Relaxed point defects in InScS3 (I41/amd)

Each is one defect in a periodic cell, named by the atoms that it adds and removes. Nearby atoms may have rearranged, and its site needn't be the most stable one. Unless it was free, the lattice is the bulk crystal's, which may come from another functional.

Sc in place of one S atom (In16S47Sc17, charge -1), loosely relaxed in r2SCAN:
80
Lattice="-7.6358 -7.6358 0 7.6358 -7.6358 0 -3.8179 -3.8179 16.0681" pbc="T T T"
S -1.837 -13.348 0.01
In -0.003 -7.61 0.032
S -1.851 -5.715 0.049
In 0.007 -3.802 0.007
S 1.844 -5.72 0.062
In -3.82 -9.5 1.443
In 3.814 -9.505 1.45
S 0 -15.098 2.537
S -0.003 -11.543 2.504
S 0.001 -3.912 2.541
Sc -1.77 -13.323 2.636
Sc 1.768 -13.32 2.629
S -0.006 -7.451 2.592
S -3.813 -11.584 2.739
S -3.856 -7.407 2.728
S 3.854 -7.411 2.733
Sc -1.794 -5.676 2.721
Sc 1.787 -5.68 2.729
S -3.83 -3.947 2.748
S -2.012 -13.28 5.213
S -2.115 -9.425 5.173
S 2.122 -9.425 5.2
S -5.617 -5.645 5.208
S -2.169 -5.646 5.239
S 2.174 -5.637 5.239
Sc -3.826 -11.275 5.341
Sc 3.834 -11.28 5.346
Sc -3.878 -7.644 5.335
Sc 3.882 -7.637 5.34
S 5.594 -9.505 5.448
S -5.592 -9.509 5.452
Sc -0.008 -9.459 6.457
In 0.005 -13.476 6.643
In 0.004 -6.371 6.672
S -3.602 -15.195 7.953
S -3.673 -11.235 7.998
S 3.672 -11.233 8
In -5.775 -9.696 7.989
S -4.035 -7.556 7.952
S 0.002 -3.935 8.008
In -1.858 -2.067 7.982
S -0.002 -11.472 8.062
S -7.638 -7.812 8.089
In -1.97 -9.096 8.488
In 1.965 -9.091 8.484
In -3.776 -13.239 9.441
In -3.856 -5.603 9.443
Sc -7.638 -11.396 10.582
S -9.408 -9.632 10.554
S -5.87 -9.627 10.56
S -5.897 -13.471 10.749
Sc 0.005 -11.368 10.732
Sc -7.643 -7.85 10.698
S -1.735 -5.841 10.75
S -1.724 -13.396 10.826
S 1.722 -13.409 10.825
S -1.772 -9.621 11.006
S 1.785 -9.626 11.004
Sc 0.011 -7.928 10.973
S -7.639 -11.634 13.224
S -0.006 -15.133 13.277
S 0.001 -11.68 13.342
Sc -2.045 -13.359 13.396
Sc -5.57 -13.315 13.362
S 0.008 -7.415 13.429
Sc -5.596 -5.75 13.395
Sc -2.06 -5.701 13.368
S -3.829 -15.118 13.488
S -3.805 -11.574 13.512
S -3.81 -7.5 13.523
S -3.832 -3.959 13.484
In -7.617 -9.583 14.595
In -0.019 -9.588 14.623
In -3.83 -15.24 16.028
S -5.667 -13.313 16.004
S -1.977 -13.335 16.02
S -5.666 -5.714 16.016
S -1.97 -5.691 16.001
In -3.817 -19.078 16.055
S -1.979 -17.16 16.064

Sc in place of one S atom (In16S47Sc17, charge -3), loosely relaxed in r2SCAN:
80
Lattice="-7.6358 -7.6358 0 7.6358 -7.6358 0 -3.8179 -3.8179 16.0681" pbc="T T T"
S 1.816 -13.307 0.007
S -5.885 -9.37 0.009
In 0.123 -7.543 0.031
In 7.517 -7.546 0.023
S -1.813 -5.691 0.047
S -1.914 -13.324 0.061
S 1.901 -5.688 0.112
In -3.816 -9.511 1.377
In 3.818 -9.531 1.427
S 0.002 -11.546 2.507
S 0.002 -3.919 2.549
S -0.008 -15.079 2.596
Sc -1.778 -13.313 2.647
Sc 1.772 -13.321 2.618
S 0.033 -7.475 2.596
S -3.822 -11.572 2.73
S -3.836 -7.417 2.686
S 3.847 -7.442 2.724
Sc -1.745 -5.723 2.695
Sc 1.788 -5.687 2.708
S -3.765 -4.002 2.704
S 2.151 -9.619 4.999
S -2.086 -13.357 5.214
S -2.106 -9.521 5.213
S -2.048 -5.756 5.233
S -5.576 -5.698 5.184
S 2.107 -5.69 5.219
Sc -3.848 -7.742 5.268
Sc 3.791 -7.722 5.321
Sc -3.697 -3.714 5.297
Sc -3.848 -11.298 5.353
S -5.622 -9.531 5.419
S 5.583 -9.485 5.499
In 0.001 -13.541 6.521
In 0.048 -6.191 6.805
In 1.52 -9.818 7.4
In -1.686 -9.165 7.75
S 3.71 -11.387 7.92
S -3.964 -7.666 7.869
S -3.73 -11.258 7.977
In -5.797 -9.667 7.979
S 3.625 -7.665 7.955
S -0.106 -3.777 8.012
S -0.147 -11.713 8.102
In 5.578 -9.552 8.062
S -7.69 -7.807 8.072
Sc 0.576 -7.931 9.218
In -3.813 -13.299 9.373
In -3.741 -5.767 9.422
Sc -7.689 -11.345 10.556
S -9.46 -9.564 10.598
S -5.893 -9.598 10.564
S -1.507 -9.449 10.604
S -5.975 -13.515 10.729
Sc 0.07 -11.407 10.661
Sc -7.644 -7.807 10.682
S 1.815 -13.45 10.767
S -1.779 -13.407 10.773
S 1.781 -9.526 10.782
S -1.646 -5.885 10.781
Sc 0.022 -8.214 11.989
S 0.02 -11.961 13.193
S -7.638 -11.457 13.18
S 0.008 -15.148 13.256
Sc -2.037 -13.415 13.342
Sc -5.571 -5.794 13.349
Sc -5.593 -13.153 13.408
Sc -2.029 -5.541 13.409
S -3.943 -15.083 13.481
S -3.715 -11.517 13.505
S -3.684 -7.472 13.512
S -3.897 -3.896 13.515
S 0.015 -6.881 14.003
In -0.062 -9.646 14.414
In -7.616 -9.513 14.643
In -3.901 -15.243 16.019
S -1.961 -13.369 15.991
S -5.666 -5.733 15.996
S -5.569 -13.177 16.063
In -3.752 -7.612 16.064

Sc in place of one S atom (In16S47Sc17, charge +4, atomic moments summing to 0.6 μB), relaxed in r2SCAN:
80
Lattice="-7.6358 -7.6358 0 7.6358 -7.6358 0 -3.8179 -3.8179 16.0681" pbc="T T T"
In 0.007 -15.22 0.017
In -0.014 -3.798 0.008
S 1.817 -1.87 -0.001
S -1.821 -13.291 0.119
S 1.831 -13.284 0.1
S -1.84 -5.733 0.099
S 1.822 -5.735 0.121
In -3.837 -9.509 1.424
In 3.833 -9.514 1.422
S 0.007 -15.068 2.601
S 0 -3.959 2.582
Sc -1.816 -13.395 2.72
Sc 1.827 -13.392 2.705
S 0.005 -11.521 2.657
S -0.001 -7.508 2.658
Sc -1.827 -5.633 2.714
Sc 1.828 -5.63 2.731
S -3.788 -11.572 2.811
S -3.793 -7.455 2.815
S 3.799 -7.456 2.817
S -3.844 -3.935 2.812
Sc 0.002 -9.513 4.094
S -2.076 -13.305 5.314
S -5.551 -5.665 5.306
S -2.081 -5.721 5.279
S 2.083 -5.716 5.289
Sc -3.902 -11.349 5.383
Sc 3.915 -11.35 5.383
Sc -3.872 -7.672 5.392
Sc 3.875 -7.669 5.396
S -5.551 -9.506 5.537
S 5.556 -9.498 5.534
S -1.988 -9.511 5.575
S 1.996 -9.511 5.573
In 0.006 -13.361 6.648
In -0.005 -5.809 6.766
S -3.893 -11.469 8.008
S -3.707 -7.735 8.012
S 3.715 -7.733 8.015
S -3.733 -3.833 8.006
In -1.88 -17.138 8.093
S -7.636 -11.342 8.119
S 0.007 -11.315 8.122
In -5.747 -9.509 8.098
S -7.629 -7.655 8.135
In -2.078 -9.771 8.238
In 2.091 -9.768 8.239
In -3.832 -13.438 9.589
In -3.798 -5.8 9.583
S -9.427 -9.493 10.63
S -5.833 -9.502 10.634
Sc -7.638 -11.242 10.735
S -1.758 -9.469 10.665
S 1.763 -9.454 10.663
S -5.964 -13.364 10.812
S -1.707 -13.315 10.809
S 1.735 -13.316 10.835
Sc 0.013 -11.291 10.804
Sc -7.622 -7.747 10.779
S -1.686 -5.724 10.835
Sc -0.009 -7.724 11.01
S 0.011 -15.054 13.349
S -7.644 -11.579 13.324
S 0.008 -11.587 13.344
S -3.831 -15.088 13.417
Sc -5.582 -13.279 13.408
Sc -2.039 -13.333 13.396
S -3.802 -11.534 13.426
Sc -5.568 -5.698 13.433
Sc -2.068 -5.65 13.447
S -3.805 -7.468 13.536
S -0.001 -7.42 13.46
S -3.825 -3.887 13.538
In -7.638 -9.508 14.641
In -0.004 -9.551 14.712
In -3.815 -15.249 15.921
In -3.822 -11.403 15.94
S -2.016 -13.325 16.049
S -5.615 -13.325 16.059
S -5.64 -5.682 16.06

In in place of one S atom (In17S47Sc16, charge +1), relaxed in r2SCAN:
80
Lattice="-7.6358 -7.6358 0 7.6358 -7.6358 0 -3.8179 -3.8179 16.0681" pbc="T T T"
S 1.999 -13.222 0.004
S 1.8 -5.726 0.05
S -1.808 -5.728 0.05
In -0.003 -15.256 0.428
In -3.754 -9.599 1.356
In 3.748 -9.599 1.353
Sc -1.927 -13.309 2.522
Sc 1.944 -13.296 2.531
S 0.003 -11.787 2.493
S -0.004 -7.503 2.568
S 0.002 -3.967 2.582
S -3.845 -7.52 2.745
S 3.848 -7.521 2.743
Sc -1.782 -5.774 2.67
Sc 1.78 -5.776 2.668
S -3.833 -11.626 2.791
S -3.795 -3.978 2.801
In -7.634 -9.011 3.682
S -2.057 -13.432 5.16
S -5.581 -5.785 5.162
S -2.091 -5.731 5.252
S 2.088 -5.728 5.251
Sc -3.75 -11.366 5.38
Sc 3.753 -11.364 5.395
Sc -3.778 -7.775 5.359
Sc 3.769 -7.781 5.352
S -5.558 -9.582 5.484
S -2.028 -9.555 5.462
S 2.026 -9.565 5.465
S 5.561 -9.577 5.488
In -0.003 -13.339 6.546
In -0.003 -5.713 6.586
S -3.818 -11.392 7.972
S 3.828 -11.382 7.984
In -1.903 -9.53 8.029
In 1.909 -9.532 8.039
S -7.622 -7.687 8.045
S -3.826 -7.679 7.967
S 3.833 -7.691 7.961
In -1.907 -17.159 8.102
S -7.633 -11.358 8.065
S 0.003 -11.388 8.052
In -5.71 -9.53 8.096
S -0.001 -7.683 8.06
In -3.813 -13.361 9.494
In -3.819 -5.714 9.513
S -9.397 -9.507 10.624
S -5.84 -9.524 10.619
S -1.791 -9.528 10.567
S 1.766 -9.506 10.577
Sc -7.633 -11.288 10.716
Sc 0.005 -11.286 10.697
Sc -7.602 -7.738 10.701
Sc -0.033 -7.741 10.694
S -5.913 -13.344 10.768
S -1.716 -13.344 10.771
S 1.747 -13.31 10.825
S -1.746 -5.672 10.824
S -0.041 -7.389 13.245
S 0.035 -15.023 13.252
Sc -5.587 -13.35 13.347
S -7.608 -11.582 13.288
S -0.035 -11.572 13.276
S -3.819 -15.129 13.399
Sc -2.052 -13.341 13.351
S -3.823 -7.438 13.444
Sc -5.565 -5.607 13.449
S -3.822 -11.573 13.463
Sc -2.079 -5.611 13.453
S -3.82 -3.895 13.782
In -7.552 -9.464 14.541
In -0.093 -9.46 14.54
In -3.822 -15.376 15.925
S -5.596 -13.385 15.998
S -2.046 -13.383 15.998
In -3.822 -11.451 16.024
In -3.823 -7.639 15.966
S -5.818 -17.05 16.064
S -5.697 -5.79 16.054
S -1.943 -5.791 16.056

In in place of one S atom (In17S47Sc16, charge +3), loosely relaxed in r2SCAN:
80
Lattice="-7.6358 -7.6358 0 7.6358 -7.6358 0 -3.8179 -3.8179 16.0681" pbc="T T T"
S -1.823 -13.437 0.086
S 1.819 -13.441 0.083
S -1.858 -5.688 0.068
S 1.852 -5.689 0.067
In -3.83 -9.456 1.336
In 3.825 -9.456 1.34
S 0.003 -11.787 2.549
S 0.002 -7.453 2.539
S -0.002 -3.88 2.579
Sc -2.023 -13.182 2.676
Sc 2.023 -13.19 2.677
Sc -1.774 -5.734 2.684
Sc 1.774 -5.725 2.685
S -3.887 -11.517 2.755
S -3.845 -7.44 2.772
S 3.847 -7.435 2.773
S -3.749 -3.887 2.753
In -7.636 -8.874 3.618
S -2.082 -13.355 5.219
S -5.557 -5.72 5.22
S -2.079 -5.699 5.251
S 2.075 -5.691 5.252
Sc -3.817 -11.298 5.4
Sc 3.817 -11.302 5.396
S -5.624 -9.509 5.432
S 5.62 -9.504 5.429
Sc -3.773 -7.738 5.384
Sc 3.77 -7.73 5.39
S -2.067 -9.534 5.477
S 2.069 -9.536 5.473
In -0.003 -13.305 6.592
In -0.003 -5.717 6.61
S -3.837 -11.362 7.979
S 3.84 -11.368 7.973
S -3.835 -7.688 7.973
S 3.838 -7.684 7.977
In -1.896 -17.152 8.09
S -7.632 -11.351 8.063
S -0.001 -11.361 8.071
In -5.735 -9.515 8.102
In -1.91 -9.519 8.06
In 1.918 -9.526 8.053
S -7.638 -7.679 8.054
S 0.008 -7.694 8.073
In -3.822 -13.342 9.5
In -3.819 -5.713 9.496
S 1.786 -9.554 10.595
S -9.423 -9.549 10.622
S -5.864 -9.535 10.635
S -1.777 -9.537 10.602
Sc -7.635 -11.306 10.707
Sc -0.009 -11.308 10.702
Sc -7.657 -7.786 10.703
Sc 0.019 -7.79 10.7
S -5.903 -13.36 10.809
S -1.738 -13.361 10.808
S 1.705 -13.379 10.764
S -1.708 -5.744 10.763
S -3.816 -3.97 13.184
S -0.019 -15.111 13.306
S -7.652 -11.652 13.304
S 0.003 -11.648 13.301
S 0.015 -7.482 13.306
Sc -5.609 -5.774 13.319
Sc -2.033 -5.783 13.315
Sc -5.588 -13.373 13.38
Sc -2.058 -13.365 13.381
S -3.821 -15.164 13.532
S -3.824 -11.583 13.5
S -3.825 -7.521 13.487
In -7.627 -9.568 14.589
In -0.01 -9.569 14.594
In 3.814 -11.355 15.593
S -5.638 -13.369 16.034
S -2.001 -13.368 16.035
In -3.822 -11.412 16.025
In -3.82 -7.622 16.013
S -5.581 -5.634 16.01
S -2.059 -5.632 16.006
In -3.819 -15.28 16.055

In in place of one S atom (In17S47Sc16, charge +5), relaxed in r2SCAN:
80
Lattice="-7.6358 -7.6358 0 7.6358 -7.6358 0 -3.8179 -3.8179 16.0681" pbc="T T T"
In -7.629 -7.627 0.022
S -1.834 -13.332 0.132
S 1.846 -13.33 0.107
S -1.79 -5.698 0.182
S 1.768 -5.697 0.205
In -3.856 -9.584 1.408
In 3.852 -9.58 1.408
S 0.007 -15.102 2.597
Sc -1.826 -13.432 2.726
Sc 1.837 -13.427 2.702
S 0.002 -11.573 2.657
S -0.004 -7.532 2.657
S -3.788 -11.619 2.814
S -3.808 -7.526 2.813
S 3.812 -7.525 2.82
Sc -1.888 -5.717 2.831
Sc 1.882 -5.721 2.848
S -3.849 -3.977 2.815
S -0.001 -3.991 2.889
In 0.002 -9.55 4.109
S -2.042 -13.38 5.322
S -5.6 -5.74 5.307
S -2.079 -5.722 5.343
In -0.005 -3.509 5.331
Sc -3.848 -11.492 5.38
Sc -3.786 -7.598 5.386
Sc 3.782 -7.605 5.395
S 2.076 -5.729 5.353
Sc -3.797 -3.853 5.383
S -5.559 -9.581 5.523
S 5.556 -9.582 5.529
S -2.028 -9.548 5.57
S 2.021 -9.547 5.581
In 0.003 -13.395 6.713
S 0 -3.767 7.884
S -3.902 -11.52 7.998
S -3.78 -7.802 7.99
S 3.779 -7.808 8
S -3.738 -3.883 8.001
S -0.001 -11.331 8.123
In -2.101 -9.806 8.238
In -9.494 -9.593 8.175
In -5.78 -9.588 8.162
S -7.637 -7.708 8.162
In 2.099 -9.808 8.257
In -3.829 -13.493 9.57
In -3.802 -5.859 9.57
Sc -7.62 -11.288 10.719
S -9.412 -9.558 10.689
S -5.837 -9.553 10.678
S -1.763 -9.473 10.655
S 1.759 -9.475 10.673
S -5.951 -13.39 10.807
S -1.717 -13.349 10.822
S 1.718 -13.332 10.815
Sc -0.005 -11.306 10.808
Sc -7.626 -7.78 10.802
S -1.674 -5.737 10.796
Sc -0.004 -7.739 11.019
S -7.621 -11.574 13.314
S -3.807 -7.456 13.308
S -3.828 -15.111 13.436
S 0.02 -15.063 13.369
Sc -5.575 -13.302 13.414
Sc -2.043 -13.348 13.41
S -0.015 -11.576 13.366
Sc -5.59 -5.671 13.402
Sc -2.057 -5.625 13.404
S -3.805 -11.544 13.483
S -0.019 -7.424 13.472
S -3.831 -3.89 13.547
In -7.603 -9.509 14.667
In -0.04 -9.537 14.746
In -3.829 -7.691 15.766
In -3.813 -15.28 15.939
In -3.827 -11.464 16.001
S -5.637 -13.361 16.062
S -2.002 -13.356 16.064
S -5.594 -5.772 16.058
S -2.042 -5.775 16.053

In in place of one S atom (In17S47Sc16, charge -1), relaxed in r2SCAN:
80
Lattice="-7.6358 -7.6358 0 7.6358 -7.6358 0 -3.8179 -3.8179 16.0681" pbc="T T T"
S -1.792 -5.729 0.046
S -5.624 -5.625 0.019
S 5.63 -5.636 0.013
S 1.793 -5.724 0.052
In -7.635 -7.646 0.41
In -3.738 -9.595 1.351
In 3.753 -9.597 1.351
S 0.002 -11.831 2.484
Sc -2.006 -13.308 2.572
S -0.003 -7.502 2.567
Sc -5.631 -5.683 2.573
S 0.001 -3.935 2.577
Sc -1.805 -5.762 2.682
Sc 1.802 -5.764 2.685
S -3.86 -11.624 2.798
S -3.809 -7.521 2.758
S 3.816 -7.519 2.754
S -3.78 -3.99 2.8
In -7.627 -8.974 3.692
S -2.06 -13.419 5.175
S -5.56 -5.777 5.175
Sc -3.774 -7.743 5.336
Sc 3.782 -7.748 5.329
S -2.072 -5.725 5.258
S 2.082 -5.728 5.26
Sc -3.756 -11.397 5.356
Sc 3.764 -11.392 5.356
S -5.562 -9.575 5.486
S -2.035 -9.559 5.464
S 2.038 -9.561 5.466
S 5.57 -9.574 5.476
In 0.009 -13.332 6.56
In 0.006 -5.708 6.606
S -3.833 -11.382 7.969
S 3.821 -11.378 7.974
In -1.918 -9.526 8.03
In 1.89 -9.533 8.027
S -3.837 -7.677 7.969
S 3.823 -7.69 7.963
In -1.92 -17.158 8.102
S -0.016 -11.365 8.081
S -7.649 -11.342 8.089
In -5.733 -9.523 8.092
S -7.645 -7.704 8.074
S -0.016 -7.694 8.081
In -3.817 -13.353 9.481
In -3.82 -5.704 9.5
S -9.412 -9.511 10.648
S -5.845 -9.518 10.633
S -1.805 -9.521 10.593
S 1.762 -9.509 10.587
Sc -7.637 -11.279 10.726
Sc -0.012 -11.276 10.703
Sc -7.615 -7.745 10.703
Sc -0.032 -7.748 10.701
S -5.916 -13.343 10.764
S -1.729 -13.344 10.776
S 1.736 -13.308 10.801
S -1.743 -5.674 10.808
S 0.035 -15.024 13.242
S -0.023 -7.387 13.238
Sc -5.565 -13.35 13.349
S -7.591 -11.578 13.288
S -0.032 -11.566 13.274
S -3.807 -15.142 13.41
Sc -2.043 -13.341 13.368
S -3.81 -11.562 13.448
S -3.812 -7.44 13.429
Sc -5.553 -5.61 13.425
Sc -2.067 -5.609 13.441
S -3.812 -3.895 13.72
In -7.549 -9.455 14.559
In -0.09 -9.453 14.559
In -3.816 -15.399 15.956
S -5.576 -13.396 15.956
S -2.051 -13.387 15.965
In -3.816 -11.466 16.035
In -3.819 -7.626 15.969
S -5.702 -5.806 15.99
S -1.927 -5.807 16.001

In in place of one S atom (In17S47Sc16, charge +2, atomic moments summing to 0.6 μB), relaxed in r2SCAN:
80
Lattice="-7.6358 -7.6358 0 7.6358 -7.6358 0 -3.8179 -3.8179 16.0681" pbc="T T T"
In 0.002 -11.448 0.005
S -1.822 -13.437 0.086
S 1.822 -13.44 0.083
S -1.854 -5.679 0.064
S 1.849 -5.68 0.063
In -3.83 -9.464 1.349
In 3.832 -9.464 1.353
S 0.001 -11.793 2.548
S 0.001 -7.461 2.543
S -0.001 -3.871 2.574
Sc -2.049 -13.191 2.688
Sc 2.045 -13.197 2.685
Sc -1.787 -5.728 2.695
Sc 1.787 -5.721 2.693
S -3.902 -11.532 2.766
S -3.827 -7.43 2.774
S 3.829 -7.427 2.777
S -3.736 -3.902 2.764
In -7.636 -8.88 3.613
S -2.08 -13.353 5.233
S -5.554 -5.72 5.232
S -2.07 -5.701 5.264
S 2.069 -5.695 5.263
Sc -3.817 -11.318 5.38
Sc 3.814 -11.322 5.375
S -5.624 -9.509 5.436
S 5.62 -9.507 5.43
Sc -3.775 -7.728 5.368
Sc 3.776 -7.719 5.374
S -2.067 -9.537 5.476
S 2.07 -9.536 5.474
In 0.001 -13.309 6.595
In 0 -5.719 6.621
S -3.843 -11.361 7.976
S 3.839 -11.369 7.97
In 1.914 -9.531 8.044
S -3.838 -7.689 7.971
S 3.836 -7.685 7.976
In -1.901 -17.155 8.087
S -0.006 -11.359 8.082
S -7.636 -11.349 8.076
In -5.74 -9.515 8.098
In -1.914 -9.522 8.052
S -7.644 -7.687 8.069
S 0.005 -7.701 8.084
In -3.823 -13.341 9.494
In -3.82 -5.712 9.49
S -9.426 -9.551 10.629
S 1.784 -9.554 10.596
S -5.865 -9.534 10.64
S -1.781 -9.538 10.605
Sc -7.635 -11.305 10.71
Sc -0.012 -11.305 10.702
Sc -7.659 -7.789 10.707
Sc 0.017 -7.793 10.704
S -5.903 -13.362 10.809
S -1.742 -13.361 10.809
S 1.702 -13.379 10.758
S -1.708 -5.743 10.759
S -3.814 -3.964 13.159
S -0.015 -15.111 13.305
S -7.646 -11.651 13.3
S 0.004 -11.644 13.295
S 0.016 -7.482 13.305
Sc -5.603 -5.77 13.316
Sc -2.033 -5.78 13.318
Sc -5.58 -13.372 13.387
Sc -2.057 -13.363 13.39
S -3.816 -15.166 13.534
S -3.821 -11.58 13.501
S -3.823 -7.522 13.472
In -7.628 -9.569 14.598
In -0.008 -9.57 14.604
In 3.817 -11.348 15.573
S -5.635 -13.363 16.017
S -1.999 -13.361 16.018
In -3.82 -11.413 16.04
In -3.821 -7.608 16.012
S -5.572 -5.622 15.981
S -2.064 -5.623 15.98
